Relaxed crystal structures

Zr3Co4Ge2Si2 (Immm), relaxed in PBEsol:
{"group": "Immm", "cell": {"a": 3.755, "b": 6.465, "c": 12.758}, "sites": [["Zr", "2a", 0, 0, 0], ["Zr", "4j", 0.5, 0, 0.3703], ["Co", "8l", 0, 0.3009, 0.3203], ["Ge", "4h", 0, 0.2005, 0.5], ["Si", "4i", 0, 0, 0.215]]}

PrZrIr (P4/nmm), relaxed in r2SCAN:
{"group": "P4/nmm", "origin": 2, "cell": {"a": 4.671, "c": 6.755}, "sites": [["Pr", "2c", 0.25, 0.25, 0.3721], ["Zr", "2a", 0.75, 0.25, 0], ["Ir", "2c", 0.25, 0.25, 0.7994]]}

PrZrIr (Pnma), relaxed in r2SCAN:
{"group": "Pnma", "cell": {"a": 7.288, "b": 4.654, "c": 8.435}, "sites": [["Pr", "4c", 0.016, 0.25, 0.6778], ["Zr", "4c", 0.1367, 0.25, 0.0776], ["Ir", "4c", 0.7797, 0.25, 0.0829]]}

Zr4GaGe7 (I-4m2), relaxed in r2SCAN:
{"group": "I-4m2", "cell": {"a": 3.796, "c": 30.21}, "sites": [["Zr", "4e", 0, 0, 0.1778], ["Zr", "4f", 0, 0.5, 0.0736], ["Ga", "2a", 0, 0, 0], ["Ge", "2b", 0, 0, 0.5], ["Ge", "2c", 0, 0.5, 0.25], ["Ge", "2d", 0, 0.5, 0.75], ["Ge", "4e", 0, 0, 0.3471], ["Ge", "4f", 0, 0.5, 0.5934]]}

Zr4InSn7 (I-4m2), relaxed in r2SCAN:
{"group": "I-4m2", "cell": {"a": 4.162, "c": 31.832}, "sites": [["Zr", "4e", 0, 0, 0.1769], ["Zr", "4f", 0, 0.5, 0.0749], ["In", "2a", 0, 0, 0], ["Sn", "2b", 0, 0, 0.5], ["Sn", "2c", 0, 0.5, 0.25], ["Sn", "2d", 0, 0.5, 0.75], ["Sn", "4e", 0, 0, 0.3435], ["Sn", "4f", 0, 0.5, 0.5901]]}

Zr2Sb3 (R-3), relaxed in r2SCAN:
{"group": "R-3", "cell": {"a": 6.794, "c": 21.367}, "sites": [["Zr", "3a", 0, 0, 0], ["Zr", "3b", 0, 0, 0.5], ["Zr", "6c", 0, 0, 0.1642], ["Sb", "18f", 0.004, 0.3489, 0.9206]]}
